Relaxed structures: Pd3Al

One point defect at a time was put into Pd3Al: Pd vacancy (site 2 of 3); H interstitial. The perfect cell has 32 atoms. Its lattice was held, and the atoms relaxed.

Pd3Al (P4/mbm), relaxed in LDA (our DFT code):
{"group": "P4/mbm", "cell": {"a": 5.34, "c": 7.798}, "sites": [["Al", "4f", 0, 0.5, 0.2633], ["Pd", "4e", 0, 0, 0.246], ["Pd", "4g", 0.1888, 0.3112, 0], ["Pd", "4h", 0.2378, 0.7378, 0.5]]}

A neutral Pd vacancy (site 2 of 3) in Pd3Al (P4/mbm), 32-atom cell, relaxed in BEEF-vdW (VASP) (doubtful):
{"group": "Imm2", "cell": {"a": 7.712, "b": 16.415, "c": 7.712}, "sites": [["Al", "4d", 0, 0.1195, 0.5036], ["Al", "4d", 0, 0.1279, 0.0056], ["Al", "4d", 0, 0.3768, 0.4995], ["Al", "4d", 0, 0.3821, 0.0011], ["Pd", "2a", 0, 0, 0.2928], ["Pd", "2b", 0, 0.5, 0.2956], ["Pd", "2b", 0, 0.5, 0.7019], ["Pd", "4c", 0.1937, 0, 0.9929], ["Pd", "4c", 0.2188, 0.5, 0.0068], ["Pd", "4d", 0, 0.2545, 0.8083], ["Pd", "4d", 0, 0.2563, 0.1935], ["Pd", "8e", 0.1923, 0.2503, 0.4999], ["Pd", "8e", 0.2346, 0.1241, 0.7502], ["Pd", "8e", 0.2459, 0.125, 0.2496]]}

A neutral Pd vacancy (site 2 of 3) in Pd3Al (P4/mbm), 32-atom cell, relaxed in r2SCAN (our DFT code) (doubtful):
{"group": "Imm2", "cell": {"a": 7.597, "b": 16.139, "c": 7.597}, "sites": [["Al", "4d", 0, 0.1186, 0.5063], ["Al", "4d", 0, 0.1272, 0.004], ["Al", "4d", 0, 0.3766, 0.5007], ["Al", "4d", 0, 0.3814, 0.0008], ["Pd", "2a", 0, 0, 0.2929], ["Pd", "2b", 0, 0.5, 0.2955], ["Pd", "2b", 0, 0.5, 0.7024], ["Pd", "4c", 0.1947, 0, 0.9932], ["Pd", "4c", 0.2181, 0.5, 0.0065], ["Pd", "4d", 0, 0.2537, 0.807], ["Pd", "4d", 0, 0.2551, 0.1932], ["Pd", "8e", 0.1926, 0.2498, 0.4995], ["Pd", "8e", 0.2376, 0.1242, 0.7504], ["Pd", "8e", 0.2464, 0.125, 0.2495]]}

A neutral H interstitial in Pd3Al (P4/mbm), 32-atom cell, relaxed in PBEsol (VASP):
{"group": "I4/m", "cell": {"a": 7.616, "c": 15.741}, "sites": [["Al", "16i", 0.2482, 0.2489, 0.1286], ["H", "2b", 0, 0, 0.5], ["Pd", "4e", 0, 0, 0.1242], ["Pd", "4e", 0, 0, 0.3747], ["Pd", "8g", 0, 0.5, 0.1243], ["Pd", "8h", 0.0528, 0.2499, 0], ["Pd", "8h", 0.0552, 0.2524, 0.5], ["Pd", "16i", 0.0333, 0.7499, 0.2501]]}

A neutral H interstitial in Pd3Al (P4/mbm), 32-atom cell, relaxed in LDA (our DFT code):
{"group": "I4/m", "cell": {"a": 7.552, "c": 15.596}, "sites": [["Al", "16i", 0.2482, 0.2489, 0.1284], ["H", "2b", 0, 0, 0.5], ["Pd", "4e", 0, 0, 0.1242], ["Pd", "4e", 0, 0, 0.3746], ["Pd", "8g", 0, 0.5, 0.1244], ["Pd", "8h", 0.0534, 0.2499, 0], ["Pd", "8h", 0.0556, 0.2527, 0.5], ["Pd", "16i", 0.0352, 0.7498, 0.25]]}

A neutral H interstitial in Pd3Al (P4/mbm), 32-atom cell, relaxed in BEEF-vdW (VASP) (doubtful):
{"group": "I4/m", "cell": {"a": 7.712, "c": 16.415}, "sites": [["Al", "16i", 0.2481, 0.2486, 0.1258], ["H", "2b", 0, 0, 0.5], ["Pd", "4e", 0, 0, 0.1251], ["Pd", "4e", 0, 0, 0.3744], ["Pd", "8g", 0, 0.5, 0.1251], ["Pd", "8h", 0.0533, 0.2501, 0], ["Pd", "8h", 0.0557, 0.2518, 0.5], ["Pd", "16i", 0.0516, 0.7499, 0.2502]]}

A neutral H interstitial in Pd3Al (P4/mbm), 32-atom cell, relaxed in r2SCAN (our DFT code) (doubtful):
{"group": "I4/m", "cell": {"a": 7.597, "c": 16.139}, "sites": [["Al", "16i", 0.2481, 0.2486, 0.1257], ["H", "2b", 0, 0, 0.5], ["Pd", "4e", 0, 0, 0.1251], ["Pd", "4e", 0, 0, 0.3742], ["Pd", "8g", 0, 0.5, 0.1251], ["Pd", "8h", 0.0518, 0.25, 0], ["Pd", "8h", 0.0542, 0.2522, 0.5], ["Pd", "16i", 0.0512, 0.7499, 0.2502]]}
